Relaxed structures: P-6m2 NbN(10-10) on Amm2 KNbO3(010)

8 cells of NbN(10-10) on 3 of KNbO3(010), with [0001] along [001]; the film is strained by +0.9% and −0.8% in the plane and +0.0% along its normal. The learned potential PET-MAD placed the film on the substrate, for up to three pairs of terminations. DFT then relaxed up to 6 Å on each side of the interface, with the rest of the substrate held and the rest of the film rigid, and the same atoms of each slab alone.

The interface (21 K, 40 N, 61 Nb and 63 O atoms), relaxed in r2SCAN+rVV10:
185
Lattice="0 5.7014 0 -11.8963 0 0 0 0 46.08" pbc="T T F"
O -9.913 1.568 6.605
O -5.947 1.568 6.605
O -1.982 1.568 6.605
K -11.895 0.03 7.57
K -7.929 0.03 7.57
K -3.964 0.03 7.57
O -7.931 3.104 7.861
O -3.966 3.104 7.861
O 0 3.104 7.861
Nb -9.914 2.7 7.96
Nb -5.949 2.7 7.96
Nb -1.983 2.7 7.96
O -9.914 4.515 9.19
O -5.948 4.515 9.19
O -1.983 4.515 9.19
O -9.914 1.567 9.393
O -5.949 1.567 9.393
O -1.984 1.567 9.393
O -7.932 0.091 10.73
O -3.967 0.091 10.73
O -0.002 0.091 10.73
Nb -9.899 5.601 10.707
Nb -5.934 5.601 10.707
Nb -1.968 5.601 10.707
K -11.893 2.858 10.755
K -7.928 2.858 10.755
K -3.962 2.858 10.755
O -9.914 1.504 12.148
O -5.948 1.504 12.148
O -1.983 1.504 12.148
O -9.914 4.355 12.123
O -5.948 4.355 12.123
O -1.983 4.355 12.123
Nb -9.914 2.756 13.556
Nb -5.948 2.756 13.556
Nb -1.983 2.756 13.556
O -7.931 2.938 13.556
O -3.965 2.938 13.556
O 0 2.938 13.556
K -7.931 5.684 13.556
K -3.965 5.684 13.556
K 0 5.684 13.556
O -9.914 1.504 14.964
O -5.948 1.504 14.964
O -1.983 1.504 14.964
O -9.914 4.355 14.99
O -5.948 4.355 14.99
O -1.983 4.355 14.99
O -7.931 0.087 16.398
O -3.965 0.087 16.398
O 0 0.087 16.398
K -7.931 2.833 16.398
K -3.965 2.833 16.398
K 0 2.833 16.398
Nb -9.914 5.606 16.398
Nb -5.948 5.606 16.398
Nb -1.983 5.606 16.398
O -9.914 1.504 17.831
O -5.948 1.504 17.831
O -1.983 1.504 17.831
O -9.914 4.355 17.806
O -5.948 4.355 17.806
O -1.983 4.355 17.806
Nb -9.914 2.756 19.239
Nb -5.948 2.756 19.239
Nb -1.983 2.756 19.239
O -7.931 2.938 19.239
O -3.965 2.938 19.239
O 0 2.938 19.239
K -7.931 5.684 19.239
K -3.965 5.684 19.239
K 0 5.684 19.239
O -5.949 1.466 20.639
O -9.927 1.456 20.675
O -1.973 1.456 20.675
O -9.922 4.309 20.763
O -5.948 4.321 20.78
O -1.974 4.308 20.763
K -7.908 2.882 22.009
K -3.987 2.881 22.009
K 0 2.88 21.998
Nb -9.896 5.679 22.033
Nb -1.987 5.678 22.033
O -7.943 0.087 22.119
O -3.956 0.086 22.12
Nb -5.941 5.651 22.123
O -0.002 0.07 22.166
O -5.949 1.7 23.344
O -9.923 1.649 23.438
O -1.976 1.649 23.438
O -9.879 4.59 23.723
O -5.95 4.63 23.744
O -2.02 4.59 23.723
Nb -9.911 2.921 24.709
Nb -1.989 2.921 24.709
Nb -5.95 2.786 24.804
O -0.001 3.193 24.855
O -7.973 3.094 24.993
O -3.925 3.095 24.992
K -0.001 0.16 25.123
K -7.98 0.107 25.591
K -3.914 0.109 25.587
O -5.947 1.617 26.124
O -10.121 1.832 26.326
O -1.778 1.833 26.326
Nb -10.332 1.864 28.226
Nb -1.57 1.866 28.226
N -0.003 0.398 28.474
N -0.003 3.291 28.524
N -8.914 0.418 28.557
N -2.988 0.419 28.557
N -8.933 3.303 28.576
N -5.951 3.289 28.644
N -2.97 3.304 28.576
N -5.951 0.427 28.667
Nb -7.424 1.863 29.26
Nb -4.479 1.863 29.259
Nb -10.422 4.712 29.321
Nb -7.428 4.713 29.27
Nb -4.474 4.713 29.27
Nb -1.481 4.712 29.32
N -7.457 0.458 30.991
N -4.445 0.458 30.991
N -7.456 3.28 30.989
N -4.446 3.279 30.989
N -10.426 0.385 31.06
N -1.476 0.385 31.06
N -10.426 3.365 31.071
N -1.477 3.365 31.071
Nb -8.969 1.872 31.806
Nb -5.951 1.87 31.826
Nb -2.934 1.872 31.806
Nb -0.003 1.874 31.79
Nb -5.951 4.721 31.832
Nb -8.944 4.723 31.855
Nb -2.959 4.723 31.855
Nb -0.003 4.725 31.872
N -8.924 0.448 33.534
N -5.95 0.448 33.534
N -2.976 0.448 33.534
N -0.002 0.448 33.534
N -8.924 3.298 33.534
N -5.95 3.298 33.534
N -2.976 3.298 33.534
N -0.002 3.298 33.534
Nb -10.415 1.873 34.383
Nb -7.441 1.873 34.383
Nb -4.467 1.873 34.383
Nb -1.493 1.873 34.383
Nb -10.415 4.724 34.383
Nb -7.441 4.724 34.383
Nb -4.467 4.724 34.383
Nb -1.493 4.724 34.383
N -10.416 0.448 36.088
N -7.442 0.448 36.088
N -4.468 0.448 36.088
N -1.494 0.448 36.088
N -10.416 3.299 36.088
N -7.442 3.299 36.088
N -4.468 3.299 36.088
N -1.494 3.299 36.088
Nb -8.93 1.874 36.945
Nb -5.956 1.874 36.945
Nb -2.982 1.874 36.945
Nb -0.007 1.874 36.945
Nb -8.93 4.724 36.945
Nb -5.956 4.724 36.945
Nb -2.982 4.724 36.945
Nb -0.007 4.724 36.945
N -8.929 0.448 38.632
N -5.955 0.448 38.632
N -2.981 0.448 38.632
N -0.007 0.448 38.632
N -8.929 3.299 38.632
N -5.955 3.299 38.632
N -2.981 3.299 38.632
N -0.007 3.299 38.632
Nb -10.415 1.877 39.468
Nb -7.441 1.877 39.468
Nb -4.467 1.877 39.468
Nb -1.493 1.877 39.468
Nb -10.415 4.728 39.468
Nb -7.441 4.728 39.468
Nb -4.467 4.728 39.468
Nb -1.493 4.728 39.468

The strained slab of P-6m2 NbN(10-10) alone (40 N and 40 Nb atoms), relaxed in r2SCAN+rVV10:
80
Lattice="0 5.7014 0 -11.8963 0 0 0 0 24" pbc="T T F"
N -8.926 0.463 6.588
N -5.952 0.463 6.588
N -2.978 0.463 6.588
N -0.004 0.463 6.588
N -8.926 3.313 6.588
N -5.952 3.313 6.588
N -2.978 3.313 6.588
N -0.004 3.313 6.588
Nb -10.413 1.888 7.183
Nb -7.439 1.888 7.183
Nb -4.465 1.888 7.183
Nb -1.491 1.888 7.183
Nb -10.413 4.739 7.183
Nb -7.439 4.739 7.183
Nb -4.465 4.739 7.183
Nb -1.491 4.739 7.183
N -10.413 0.463 8.944
N -7.439 0.463 8.944
N -4.465 0.463 8.944
N -1.491 0.463 8.944
N -10.413 3.313 8.944
N -7.439 3.313 8.944
N -4.465 3.313 8.944
N -1.491 3.313 8.944
Nb -8.926 1.888 9.789
Nb -5.952 1.888 9.789
Nb -2.978 1.888 9.789
Nb -0.003 1.888 9.789
Nb -8.926 4.739 9.789
Nb -5.952 4.739 9.789
Nb -2.978 4.739 9.789
Nb -0.003 4.739 9.789
N -8.925 0.462 11.502
N -5.951 0.462 11.502
N -2.977 0.462 11.502
N -0.003 0.462 11.502
N -8.925 3.313 11.502
N -5.951 3.313 11.502
N -2.977 3.313 11.502
N -0.003 3.313 11.502
Nb -10.415 1.888 12.351
Nb -7.441 1.888 12.351
Nb -4.467 1.888 12.351
Nb -1.493 1.888 12.351
Nb -10.415 4.739 12.351
Nb -7.441 4.739 12.351
Nb -4.467 4.739 12.351
Nb -1.493 4.739 12.351
N -10.417 0.463 14.056
N -7.443 0.463 14.056
N -4.469 0.463 14.056
N -1.495 0.463 14.056
N -10.417 3.314 14.056
N -7.443 3.314 14.056
N -4.469 3.314 14.056
N -1.495 3.314 14.056
Nb -8.93 1.888 14.913
Nb -5.956 1.888 14.913
Nb -2.982 1.888 14.913
Nb -0.008 1.888 14.913
Nb -8.93 4.739 14.913
Nb -5.956 4.739 14.913
Nb -2.982 4.739 14.913
Nb -0.008 4.739 14.913
N -8.929 0.463 16.601
N -5.955 0.463 16.601
N -2.981 0.463 16.601
N -0.007 0.463 16.601
N -8.929 3.313 16.601
N -5.955 3.313 16.601
N -2.981 3.313 16.601
N -0.007 3.313 16.601
Nb -10.416 1.892 17.436
Nb -7.442 1.892 17.436
Nb -4.468 1.892 17.436
Nb -1.494 1.892 17.436
Nb -10.416 4.743 17.436
Nb -7.442 4.743 17.436
Nb -4.468 4.743 17.436
Nb -1.494 4.743 17.436
